Tl2SiCl6 (Fm-3m)

Tl2SiCl6 was built from Rb2SiCl6 (Fm-3m; itself a constructed crystal) by replacing Rb by Tl.

Method
We optimised the atoms and lattice with plane-wave HSE06 in VASP, keeping the symmetry. For comparison we relaxed it with r2SCAN (VASP) and the machine-learned potential PET-OMat-S.

Computing times, on virtual CPUs of a shared Intel Xeon server
Method | k-points | One run
HSE06 (VASP) | 4×4×4 | not given
r2SCAN (VASP) | 4×4×4 | not given
MS2 (GPAW) | 4×4×4 | 1.8 min on 2 CPUs
RS-DDH (VASP) | 3×3×3 | not given
HSE06+BSE (VASP) | 4×4×4 | not given
PET-OMat-S | n/a | under 1 s on 1 CPU
One run is the wall time to compute the 9-atom cell from scratch, at fixed geometry with those k-points, plus any analysis of its bands, orbitals and charges, which differs between methods. One run of RS-DDH (VASP) leaves out the run for its permittivity. The time of a method with +BSE in its name includes its semilocal bands and screening, but not the run whose gap it borrows.

Spin-orbit coupling is left out of the properties listed below, though the crystal holds Tl.

Structure
data_Tl2SiCl6
_symmetry_space_group_name_H-M 'Fm-3m'
_symmetry_Int_Tables_number 225
_cell_length_a 9.895
_cell_length_b 9.895
_cell_length_c 9.895
_cell_angle_alpha 90
_cell_angle_beta 90
_cell_angle_gamma 90
loop_
_atom_site_label
_atom_site_fract_x
_atom_site_fract_y
_atom_site_fract_z
Si1 0 0 0
Cl1 0 0 0.2237
Tl1 0.25 0.25 0.25

Si has 6 Cl at 2.21 Å.

Properties
Band gap (eV): HSE06 gives 4.51, r2SCAN gives 3.48
Formation energy (eV/atom): HSE06 gives −1.141, r2SCAN gives −1.262, PET-OMat-S gives −1.262
Volume per atom (Å³): HSE06 gives 26.91, r2SCAN gives 25.48, PET-OMat-S gives 27.35
Bulk modulus (GPa): PET-OMat-S gives 14
Harmonic-mean electron mass (m_e): r2SCAN gives 0.530
Harmonic-mean hole mass (m_e): r2SCAN gives 0.87

In HSE06 the gap is indirect; the valence edge is mainly Cl p and Tl s; the conduction edge is mainly Si s and Cl p. LDA in the program ABINIT disagrees on the volume per atom, giving 22.59 Å³. Excitons were added by the Bethe-Salpeter equation (HSE06+BSE, in VASP), on PBEsol bands moved rigidly to the gap of HSE06. In tests, such excitons' binding energies lay up to 35% above those of published calculations. The ions are held still. In a polar crystal their screening weakens the real binding, at times severalfold if it is well under 1 eV. The equation's k-mesh and limited bands can put its refractive index 5% off, or 10% near the absorption edge. HSE06's gap is often 1 to 3 eV too narrow in a wide-gap crystal, and about 1 eV in a thin film, which puts the excitons too low by as much, and an index up to 15% too high. In HSE06+BSE, the lowest direct exciton's binding energy is 0.88 eV and the mean refractive index at 589 nm is 2.13. The binding energy counts from the smallest direct gap, and that exciton is dark or weak.

Stability
At 0 K, PBEsol in the program VASP finds no imaginary vibration at the zone centre, though N12 in the program VASP finds it unstable, with imaginary vibration at the zone centre (down to 87i cm⁻¹).